Relaxed structures from a DFT study of HCOOH adsorbed on fluorinated wurtzite ZnO(10-10), with 11.9 F per nm²

They can include metastable forms and reference structures, such as a clean host or a free molecule. Learned potentials proposed many of the starting structures, and made any amorphous part.

A slab (CF32H2O50Zn64), relaxed in r2SCAN+rVV10 with the first 72 atoms held:
149
Lattice="12.9027 0 0 0 10.3924 0 0 0 30" pbc="T T F"
F 0.228 5.084 5
F 6.679 5.086 5.002
F 0.231 10.291 5
F 6.679 10.28 5.001
F 3.348 4.795 5.56
F 9.8 4.792 5.567
F 3.35 9.99 5.565
F 9.803 9.985 5.575
Zn 5.143 0.086 6.165
Zn 11.598 0.092 6.163
Zn 5.142 5.278 6.165
Zn 11.596 5.282 6.166
Zn 1.609 5.006 6.352
Zn 8.059 5.004 6.354
Zn 1.609 10.204 6.354
Zn 8.057 10.197 6.355
O 4.894 1.881 6.752
O 11.345 1.885 6.753
O 4.891 7.072 6.755
O 11.343 7.074 6.755
F 1.657 1.815 6.924
F 8.106 1.809 6.923
F 1.655 7.01 6.924
F 8.105 7.008 6.924
Zn 6.365 2.623 7.646
Zn 12.816 2.628 7.646
O 0.067 4.546 7.565
O 6.515 4.541 7.564
Zn 6.362 7.818 7.645
Zn 12.815 7.821 7.645
O 0.065 9.74 7.562
O 6.511 9.736 7.564
Zn 3.394 2.386 7.68
Zn 9.843 2.387 7.68
Zn 3.392 7.582 7.68
Zn 9.842 7.583 7.68
F 2.96 4.326 7.984
F 9.396 4.321 7.989
F 2.952 9.521 7.987
F 9.393 9.515 7.994
Zn 0.012 5.168 9.414
Zn 6.463 5.165 9.413
Zn 0.011 10.362 9.412
Zn 6.462 10.361 9.413
O 0.015 1.943 9.505
O 6.466 1.941 9.506
O 0.015 7.141 9.506
O 6.466 7.138 9.506
O 3.229 1.921 9.574
O 9.68 1.92 9.573
O 3.228 7.118 9.574
O 9.68 7.115 9.574
Zn 3.212 5.186 9.766
Zn 9.664 5.185 9.766
Zn 3.213 10.382 9.767
Zn 9.664 10.382 9.767
Zn 1.595 2.583 10.441
Zn 4.875 2.57 10.447
Zn 8.046 2.583 10.441
Zn 11.327 2.569 10.447
Zn 1.595 7.781 10.441
Zn 4.876 7.765 10.447
Zn 8.047 7.78 10.441
Zn 11.326 7.766 10.447
O 1.552 4.545 10.519
O 4.884 4.542 10.481
O 8.002 4.544 10.52
O 11.336 4.541 10.481
O 1.551 9.742 10.519
O 4.884 9.737 10.481
O 8.002 9.741 10.52
O 11.336 9.738 10.481
O 4.893 1.948 12.344
O 1.551 1.963 12.314
O 8.003 1.966 12.31
O 11.351 1.959 12.341
Zn 4.934 5.184 12.334
Zn 11.368 5.185 12.348
O 1.533 7.136 12.306
O 8 7.163 12.314
O 11.328 7.154 12.334
Zn 4.891 10.364 12.35
Zn 11.363 10.377 12.341
Zn 8.007 0.003 12.366
Zn 1.556 5.168 12.395
Zn 8.034 5.201 12.377
O 4.891 7.157 12.352
Zn 1.575 10.388 12.379
Zn 9.672 2.613 13.023
Zn 3.217 2.603 13.065
Zn 3.195 7.755 13.066
Zn 9.664 7.805 13.054
O 3.268 4.542 13.157
O 9.7 4.546 13.223
O 3.233 9.695 13.201
O 9.68 9.748 13.196
O 6.479 4.555 13.342
O 0.008 9.713 13.306
O 6.457 9.753 13.336
Zn 0.023 2.608 13.422
Zn 6.463 2.584 13.417
O 12.886 4.583 13.394
Zn 0.005 7.737 13.433
Zn 6.463 7.783 13.426
F 2.982 1.669 14.812
F 9.437 1.823 14.836
F 2.865 6.888 14.848
F 9.437 6.932 14.838
Zn 3.45 4.987 15.062
Zn 9.89 4.993 15.102
Zn 3.402 10.114 15.103
Zn 9.819 10.25 15.063
Zn 6.36 0.058 15.185
O 0.041 1.894 15.233
Zn 6.391 5.24 15.198
Zn 12.835 10.36 15.152
O 6.531 1.973 15.271
Zn 0.004 5.235 15.32
O 6.53 7.16 15.275
O 12.863 7.194 15.299
F 1.74 4.125 15.474
F 1.665 9.576 15.847
F 8.151 4.446 15.901
F 8.115 9.636 15.87
O 11.331 4.44 16.141
O 4.902 4.505 16.072
O 4.901 9.695 16.074
O 11.283 9.859 16.09
Zn 1.623 2.345 16.418
Zn 8.06 2.45 16.481
Zn 8.071 7.641 16.463
Zn 11.571 2.521 16.563
Zn 1.551 7.557 16.582
Zn 11.551 8.052 16.623
Zn 5.136 2.702 16.65
Zn 5.159 7.909 16.678
F 3.355 2.193 17.249
F 9.792 2.205 17.278
F 9.809 7.446 17.258
F 3.363 7.479 17.27
O 0.914 5.619 17.368
H 11.555 4.947 17.47
F 0.232 2.558 17.755
F 6.674 2.553 17.826
F 6.705 7.73 17.833
F 0.165 8.178 17.834
O 11.88 5.268 18.432
C 0.209 5.611 18.398
H 0.629 5.911 19.361

A slab (CF32H2O50Zn64), relaxed in r2SCAN+rVV10 with the first 72 atoms held:
149
Lattice="12.9027 0 0 0 10.3924 0 0 0 30" pbc="T T F"
F 0.228 5.084 5
F 6.679 5.086 5.002
F 0.231 10.291 5
F 6.679 10.28 5.001
F 3.348 4.795 5.56
F 9.8 4.792 5.567
F 3.35 9.99 5.565
F 9.803 9.985 5.575
Zn 5.143 0.086 6.165
Zn 11.598 0.092 6.163
Zn 5.142 5.278 6.165
Zn 11.596 5.282 6.166
Zn 1.609 5.006 6.352
Zn 8.059 5.004 6.354
Zn 1.609 10.204 6.354
Zn 8.057 10.197 6.355
O 4.894 1.881 6.752
O 11.345 1.885 6.753
O 4.891 7.072 6.755
O 11.343 7.074 6.755
F 1.657 1.815 6.924
F 8.106 1.809 6.923
F 1.655 7.01 6.924
F 8.105 7.008 6.924
Zn 6.365 2.623 7.646
Zn 12.816 2.628 7.646
O 0.067 4.546 7.565
O 6.515 4.541 7.564
Zn 6.362 7.818 7.645
Zn 12.815 7.821 7.645
O 0.065 9.74 7.562
O 6.511 9.736 7.564
Zn 3.394 2.386 7.68
Zn 9.843 2.387 7.68
Zn 3.392 7.582 7.68
Zn 9.842 7.583 7.68
F 2.96 4.326 7.984
F 9.396 4.321 7.989
F 2.952 9.521 7.987
F 9.393 9.515 7.994
Zn 0.012 5.168 9.414
Zn 6.463 5.165 9.413
Zn 0.011 10.362 9.412
Zn 6.462 10.361 9.413
O 0.015 1.943 9.505
O 6.466 1.941 9.506
O 0.015 7.141 9.506
O 6.466 7.138 9.506
O 3.229 1.921 9.574
O 9.68 1.92 9.573
O 3.228 7.118 9.574
O 9.68 7.115 9.574
Zn 3.212 5.186 9.766
Zn 9.664 5.185 9.766
Zn 3.213 10.382 9.767
Zn 9.664 10.382 9.767
Zn 1.595 2.583 10.441
Zn 4.875 2.57 10.447
Zn 8.046 2.583 10.441
Zn 11.327 2.569 10.447
Zn 1.595 7.781 10.441
Zn 4.876 7.765 10.447
Zn 8.047 7.78 10.441
Zn 11.326 7.766 10.447
O 1.552 4.545 10.519
O 4.884 4.542 10.481
O 8.002 4.544 10.52
O 11.336 4.541 10.481
O 1.551 9.742 10.519
O 4.884 9.737 10.481
O 8.002 9.741 10.52
O 11.336 9.738 10.481
O 1.54 1.946 12.313
O 7.998 1.972 12.313
O 11.336 1.961 12.342
Zn 4.895 5.172 12.348
Zn 11.363 5.176 12.344
O 4.894 7.148 12.344
O 1.549 7.157 12.319
O 8.003 7.166 12.311
O 11.347 7.151 12.346
Zn 4.929 10.385 12.333
Zn 11.353 10.38 12.346
Zn 8.022 0.009 12.374
O 4.895 1.966 12.35
Zn 1.575 5.189 12.38
Zn 8.011 5.204 12.365
Zn 1.559 10.37 12.386
Zn 9.665 2.611 13.05
Zn 9.671 7.816 13.035
Zn 3.203 2.563 13.07
Zn 3.217 7.806 13.052
O 3.236 4.506 13.203
O 9.68 4.552 13.194
O 3.264 9.745 13.164
O 9.682 9.749 13.21
O 0.011 4.519 13.317
O 6.459 4.561 13.335
O 6.469 9.763 13.348
O 12.889 9.759 13.345
Zn 0.012 2.545 13.445
Zn 6.466 2.591 13.43
Zn 0.014 7.792 13.43
Zn 6.465 7.793 13.414
F 9.422 1.758 14.839
F 3.002 6.883 14.815
F 9.432 6.999 14.838
F 2.931 1.728 14.876
Zn 3.412 4.915 15.1
Zn 9.825 5.038 15.07
Zn 3.431 10.194 15.068
Zn 9.871 10.205 15.102
Zn 6.37 0.057 15.205
Zn 12.825 5.15 15.175
Zn 6.377 5.273 15.175
Zn 12.854 0.039 15.254
O 0.014 1.97 15.312
O 6.524 1.977 15.283
O 0.043 7.081 15.266
O 6.534 7.188 15.269
F 1.695 9.365 15.475
F 1.673 4.397 15.857
F 8.115 4.443 15.875
F 8.131 9.653 15.901
O 11.341 9.643 16.049
O 4.913 4.551 16.087
O 11.283 4.58 16.073
O 4.882 9.705 16.077
Zn 1.639 7.546 16.353
Zn 8.082 2.445 16.465
Zn 8.065 7.658 16.482
Zn 11.556 7.819 16.543
Zn 1.578 2.366 16.598
Zn 11.565 2.784 16.643
Zn 5.134 7.901 16.642
Zn 5.182 2.761 16.683
F 9.81 2.222 17.275
F 3.4 2.379 17.321
F 3.326 7.448 17.26
F 9.8 7.406 17.279
O 1.262 0.489 17.512
F 6.724 2.56 17.841
F 0.171 2.963 17.847
F 6.669 7.749 17.824
F 0.265 7.859 17.779
C 1.23 0.411 18.743
H 0.593 9.013 18.769
H 1.529 1.242 19.387
O 0.851 9.756 19.395

A slab (CF32H2O50Zn64), relaxed in r2SCAN+rVV10 with the first 72 atoms held:
149
Lattice="12.9027 0 0 0 10.3924 0 0 0 30" pbc="T T F"
F 0.228 5.084 5
F 6.679 5.086 5.002
F 0.231 10.291 5
F 6.679 10.28 5.001
F 3.348 4.795 5.56
F 9.8 4.792 5.567
F 3.35 9.99 5.565
F 9.803 9.985 5.575
Zn 5.143 0.086 6.165
Zn 11.598 0.092 6.163
Zn 5.142 5.278 6.165
Zn 11.596 5.282 6.166
Zn 1.609 5.006 6.352
Zn 8.059 5.004 6.354
Zn 1.609 10.204 6.354
Zn 8.057 10.197 6.355
O 4.894 1.881 6.752
O 11.345 1.885 6.753
O 4.891 7.072 6.755
O 11.343 7.074 6.755
F 1.657 1.815 6.924
F 8.106 1.809 6.923
F 1.655 7.01 6.924
F 8.105 7.008 6.924
Zn 6.365 2.623 7.646
Zn 12.816 2.628 7.646
O 0.067 4.546 7.565
O 6.515 4.541 7.564
Zn 6.362 7.818 7.645
Zn 12.815 7.821 7.645
O 0.065 9.74 7.562
O 6.511 9.736 7.564
Zn 3.394 2.386 7.68
Zn 9.843 2.387 7.68
Zn 3.392 7.582 7.68
Zn 9.842 7.583 7.68
F 2.96 4.326 7.984
F 9.396 4.321 7.989
F 2.952 9.521 7.987
F 9.393 9.515 7.994
Zn 0.012 5.168 9.414
Zn 6.463 5.165 9.413
Zn 0.011 10.362 9.412
Zn 6.462 10.361 9.413
O 0.015 1.943 9.505
O 6.466 1.941 9.506
O 0.015 7.141 9.506
O 6.466 7.138 9.506
O 3.229 1.921 9.574
O 9.68 1.92 9.573
O 3.228 7.118 9.574
O 9.68 7.115 9.574
Zn 3.212 5.186 9.766
Zn 9.664 5.185 9.766
Zn 3.213 10.382 9.767
Zn 9.664 10.382 9.767
Zn 1.595 2.583 10.441
Zn 4.875 2.57 10.447
Zn 8.046 2.583 10.441
Zn 11.327 2.569 10.447
Zn 1.595 7.781 10.441
Zn 4.876 7.765 10.447
Zn 8.047 7.78 10.441
Zn 11.326 7.766 10.447
O 1.552 4.545 10.519
O 4.884 4.542 10.481
O 8.002 4.544 10.52
O 11.336 4.541 10.481
O 1.551 9.742 10.519
O 4.884 9.737 10.481
O 8.002 9.741 10.52
O 11.336 9.738 10.481
O 1.54 1.946 12.313
O 7.998 1.972 12.313
O 11.336 1.961 12.342
Zn 4.894 5.172 12.348
Zn 11.363 5.176 12.344
O 4.894 7.148 12.344
O 1.549 7.156 12.319
O 8.003 7.166 12.311
O 11.347 7.151 12.345
Zn 4.929 10.385 12.333
Zn 11.354 10.38 12.346
Zn 8.022 0.009 12.374
O 4.894 1.965 12.35
Zn 1.574 5.188 12.38
Zn 8.011 5.204 12.365
Zn 1.559 10.371 12.386
Zn 9.665 2.611 13.05
Zn 9.671 7.816 13.034
Zn 3.202 2.563 13.07
Zn 3.217 7.806 13.052
O 3.236 4.506 13.203
O 9.679 4.552 13.193
O 3.264 9.745 13.164
O 9.683 9.749 13.21
O 0.01 4.519 13.316
O 6.459 4.561 13.335
O 6.469 9.762 13.348
O 12.889 9.76 13.346
Zn 0.011 2.545 13.445
Zn 6.466 2.591 13.43
Zn 0.014 7.793 13.429
Zn 6.465 7.793 13.413
F 9.422 1.757 14.839
F 3.003 6.883 14.814
F 9.432 7.001 14.838
F 2.928 1.726 14.874
Zn 3.411 4.914 15.1
Zn 9.824 5.039 15.068
Zn 3.431 10.194 15.067
Zn 9.872 10.203 15.102
Zn 6.37 0.057 15.205
Zn 12.825 5.15 15.174
Zn 6.376 5.272 15.175
Zn 12.853 0.039 15.255
O 0.012 1.97 15.312
O 6.524 1.977 15.283
O 0.044 7.081 15.264
O 6.534 7.188 15.268
F 1.695 9.366 15.477
F 1.673 4.396 15.856
F 8.114 4.443 15.874
F 8.132 9.653 15.9
O 4.912 4.551 16.087
O 11.282 4.583 16.072
O 11.341 9.643 16.052
O 4.882 9.705 16.076
Zn 1.638 7.547 16.353
Zn 8.081 2.445 16.464
Zn 8.064 7.658 16.481
Zn 11.555 7.816 16.541
Zn 1.575 2.365 16.601
Zn 11.563 2.786 16.64
Zn 5.134 7.9 16.641
Zn 5.181 2.761 16.682
F 9.809 2.225 17.274
F 3.398 2.378 17.317
F 3.326 7.447 17.259
F 9.799 7.404 17.278
O 1.248 0.492 17.514
F 6.723 2.56 17.84
F 0.167 2.971 17.846
F 6.669 7.749 17.824
F 0.263 7.855 17.779
C 1.183 0.421 18.744
H 0.56 9.017 18.764
H 1.457 1.259 19.391
O 0.795 9.767 19.391

A slab (CF32H2O50Zn64), relaxed in r2SCAN+rVV10 with the first 72 atoms held:
149
Lattice="12.9027 0 0 0 10.3924 0 0 0 30" pbc="T T F"
F 0.228 5.084 5
F 6.679 5.086 5.002
F 0.231 10.291 5
F 6.679 10.28 5.001
F 3.348 4.795 5.56
F 9.8 4.792 5.567
F 3.35 9.99 5.565
F 9.803 9.985 5.575
Zn 5.143 0.086 6.165
Zn 11.598 0.092 6.163
Zn 5.142 5.278 6.165
Zn 11.596 5.282 6.166
Zn 1.609 5.006 6.352
Zn 8.059 5.004 6.354
Zn 1.609 10.204 6.354
Zn 8.057 10.197 6.355
O 4.894 1.881 6.752
O 11.345 1.885 6.753
O 4.891 7.072 6.755
O 11.343 7.074 6.755
F 1.657 1.815 6.924
F 8.106 1.809 6.923
F 1.655 7.01 6.924
F 8.105 7.008 6.924
Zn 6.365 2.623 7.646
Zn 12.816 2.628 7.646
O 0.067 4.546 7.565
O 6.515 4.541 7.564
Zn 6.362 7.818 7.645
Zn 12.815 7.821 7.645
O 0.065 9.74 7.562
O 6.511 9.736 7.564
Zn 3.394 2.386 7.68
Zn 9.843 2.387 7.68
Zn 3.392 7.582 7.68
Zn 9.842 7.583 7.68
F 2.96 4.326 7.984
F 9.396 4.321 7.989
F 2.952 9.521 7.987
F 9.393 9.515 7.994
Zn 0.012 5.168 9.414
Zn 6.463 5.165 9.413
Zn 0.011 10.362 9.412
Zn 6.462 10.361 9.413
O 0.015 1.943 9.505
O 6.466 1.941 9.506
O 0.015 7.141 9.506
O 6.466 7.138 9.506
O 3.229 1.921 9.574
O 9.68 1.92 9.573
O 3.228 7.118 9.574
O 9.68 7.115 9.574
Zn 3.212 5.186 9.766
Zn 9.664 5.185 9.766
Zn 3.213 10.382 9.767
Zn 9.664 10.382 9.767
Zn 1.595 2.583 10.441
Zn 4.875 2.57 10.447
Zn 8.046 2.583 10.441
Zn 11.327 2.569 10.447
Zn 1.595 7.781 10.441
Zn 4.876 7.765 10.447
Zn 8.047 7.78 10.441
Zn 11.326 7.766 10.447
O 1.552 4.545 10.519
O 4.884 4.542 10.481
O 8.002 4.544 10.52
O 11.336 4.541 10.481
O 1.551 9.742 10.519
O 4.884 9.737 10.481
O 8.002 9.741 10.52
O 11.336 9.738 10.481
O 1.546 1.955 12.315
O 4.893 1.961 12.348
O 8.003 1.966 12.312
O 11.348 1.96 12.348
Zn 4.897 5.171 12.349
Zn 11.363 5.173 12.348
O 4.894 7.148 12.344
O 11.344 7.149 12.343
O 1.547 7.152 12.311
O 8 7.167 12.308
Zn 4.921 10.381 12.336
Zn 11.356 10.379 12.347
Zn 8.021 0.004 12.378
Zn 1.569 5.187 12.379
Zn 8.014 5.204 12.367
Zn 1.564 10.383 12.377
Zn 9.67 2.611 13.049
Zn 3.213 7.789 13.049
Zn 9.67 7.809 13.038
Zn 3.209 2.582 13.069
O 3.234 4.522 13.211
O 9.68 4.55 13.193
O 3.251 9.73 13.173
O 9.686 9.745 13.212
O 0.011 4.53 13.331
O 6.46 4.558 13.333
O 0.001 9.75 13.338
Zn 6.47 2.587 13.425
Zn 0.013 7.779 13.427
Zn 6.466 7.79 13.415
O 6.462 9.761 13.351
Zn 0.021 2.56 13.452
F 9.434 1.758 14.835
F 2.972 6.911 14.827
F 9.39 6.979 14.826
F 2.943 1.727 14.856
Zn 3.39 4.951 15.111
Zn 9.821 5.039 15.077
Zn 3.434 10.187 15.055
Zn 9.866 10.197 15.106
Zn 12.84 0.028 15.215
Zn 6.362 0.054 15.21
Zn 12.818 5.205 15.187
Zn 6.37 5.268 15.175
O 0.052 1.953 15.318
O 6.525 1.973 15.276
O 0.054 7.123 15.264
O 6.526 7.184 15.268
F 1.695 9.494 15.686
F 1.66 4.396 15.875
F 8.109 4.437 15.874
F 8.124 9.649 15.89
O 11.292 4.533 16.038
O 4.898 4.545 16.074
O 4.872 9.714 16.096
O 11.341 9.686 16.071
Zn 1.624 7.575 16.424
Zn 8.075 2.439 16.467
Zn 8.075 7.652 16.478
Zn 1.583 2.381 16.576
Zn 11.544 2.744 16.613
Zn 5.151 7.898 16.642
Zn 5.179 2.761 16.671
Zn 11.608 7.889 16.651
F 9.797 2.202 17.273
F 3.392 2.329 17.282
F 3.355 7.448 17.259
F 9.814 7.414 17.257
F 6.709 2.556 17.833
F 0.275 7.794 17.798
F 6.687 7.758 17.819
F 0.132 2.827 17.854
O 1.333 0.58 17.953
H 3.098 9.968 18.013
H 0.705 0.993 18.575
C 2.329 10.367 18.687
O 2.318 10.308 19.871

A slab (CF32H2O50Zn64), relaxed in r2SCAN+rVV10 with the first 72 atoms held:
149
Lattice="12.9027 0 0 0 10.3924 0 0 0 30" pbc="T T F"
F 0.228 5.084 5
F 6.679 5.086 5.002
F 0.231 10.291 5
F 6.679 10.28 5.001
F 3.348 4.795 5.56
F 9.8 4.792 5.567
F 3.35 9.99 5.565
F 9.803 9.985 5.575
Zn 5.143 0.086 6.165
Zn 11.598 0.092 6.163
Zn 5.142 5.278 6.165
Zn 11.596 5.282 6.166
Zn 1.609 5.006 6.352
Zn 8.059 5.004 6.354
Zn 1.609 10.204 6.354
Zn 8.057 10.197 6.355
O 4.894 1.881 6.752
O 11.345 1.885 6.753
O 4.891 7.072 6.755
O 11.343 7.074 6.755
F 1.657 1.815 6.924
F 8.106 1.809 6.923
F 1.655 7.01 6.924
F 8.105 7.008 6.924
Zn 6.365 2.623 7.646
Zn 12.816 2.628 7.646
O 0.067 4.546 7.565
O 6.515 4.541 7.564
Zn 6.362 7.818 7.645
Zn 12.815 7.821 7.645
O 0.065 9.74 7.562
O 6.511 9.736 7.564
Zn 3.394 2.386 7.68
Zn 9.843 2.387 7.68
Zn 3.392 7.582 7.68
Zn 9.842 7.583 7.68
F 2.96 4.326 7.984
F 9.396 4.321 7.989
F 2.952 9.521 7.987
F 9.393 9.515 7.994
Zn 0.012 5.168 9.414
Zn 6.463 5.165 9.413
Zn 0.011 10.362 9.412
Zn 6.462 10.361 9.413
O 0.015 1.943 9.505
O 6.466 1.941 9.506
O 0.015 7.141 9.506
O 6.466 7.138 9.506
O 3.229 1.921 9.574
O 9.68 1.92 9.573
O 3.228 7.118 9.574
O 9.68 7.115 9.574
Zn 3.212 5.186 9.766
Zn 9.664 5.185 9.766
Zn 3.213 10.382 9.767
Zn 9.664 10.382 9.767
Zn 1.595 2.583 10.441
Zn 4.875 2.57 10.447
Zn 8.046 2.583 10.441
Zn 11.327 2.569 10.447
Zn 1.595 7.781 10.441
Zn 4.876 7.765 10.447
Zn 8.047 7.78 10.441
Zn 11.326 7.766 10.447
O 1.552 4.545 10.519
O 4.884 4.542 10.481
O 8.002 4.544 10.52
O 11.336 4.541 10.481
O 1.551 9.742 10.519
O 4.884 9.737 10.481
O 8.002 9.741 10.52
O 11.336 9.738 10.481
O 4.894 1.945 12.33
O 1.56 1.971 12.307
O 8.024 1.964 12.322
O 11.335 1.976 12.349
Zn 4.869 5.172 12.343
O 4.881 7.146 12.346
O 8.015 7.128 12.307
O 1.54 7.161 12.309
O 11.351 7.152 12.328
Zn 4.923 10.37 12.339
Zn 11.338 10.391 12.339
Zn 1.584 0.009 12.352
Zn 1.556 5.201 12.376
Zn 8.033 5.159 12.399
Zn 11.317 5.186 12.354
Zn 8.045 10.389 12.39
Zn 3.211 7.808 13.037
Zn 3.233 2.598 13.062
Zn 9.662 2.65 13.1
Zn 9.669 7.774 13.051
O 3.203 4.536 13.225
O 3.239 9.743 13.19
O 9.711 9.714 13.237
O 6.425 4.529 13.279
O 9.708 4.583 13.314
O 0.013 9.706 13.271
O 6.472 9.698 13.297
Zn 0.02 2.649 13.363
Zn 6.466 2.564 13.435
O 12.886 4.619 13.378
Zn 0.004 7.735 13.433
Zn 6.479 7.732 13.426
F 3.059 1.747 14.845
F 9.475 1.713 14.832
F 2.852 6.935 14.803
F 9.612 7.041 14.874
Zn 0.081 0.102 15.018
Zn 3.355 5.008 15.122
Zn 9.864 10.13 15.135
Zn 3.438 10.196 15.079
O 6.411 1.834 15.243
O 0.176 2.012 15.18
Zn 6.359 5.194 15.157
Zn 12.741 5.275 15.229
Zn 6.333 10.313 15.168
Zn 9.703 5.028 15.278
O 6.572 7.098 15.27
O 12.877 7.21 15.342
F 7.991 4.014 15.439
F 1.697 9.592 15.815
F 8.108 9.614 15.82
F 1.603 4.526 15.953
O 4.858 4.474 16.024
O 11.335 4.228 16.062
O 4.856 9.582 16.057
O 11.452 10.225 16.122
Zn 7.981 2.259 16.434
Zn 11.511 2.093 16.542
Zn 1.561 2.501 16.502
Zn 1.651 7.613 16.457
Zn 8.137 7.558 16.542
Zn 5.085 2.669 16.597
Zn 5.179 7.809 16.656
Zn 11.734 8.356 16.702
H 11.176 4.567 17.018
O 8.927 5.739 17.063
F 3.381 7.262 17.222
F 9.909 8.206 17.231
F 9.702 2.124 17.276
F 3.282 2.298 17.283
F 0.108 2.336 17.768
F 6.617 2.507 17.783
F 6.7 7.789 17.841
F 0.349 8.038 17.826
C 9.573 5.682 18.189
O 10.677 5.167 18.334
H 9.054 6.134 19.047
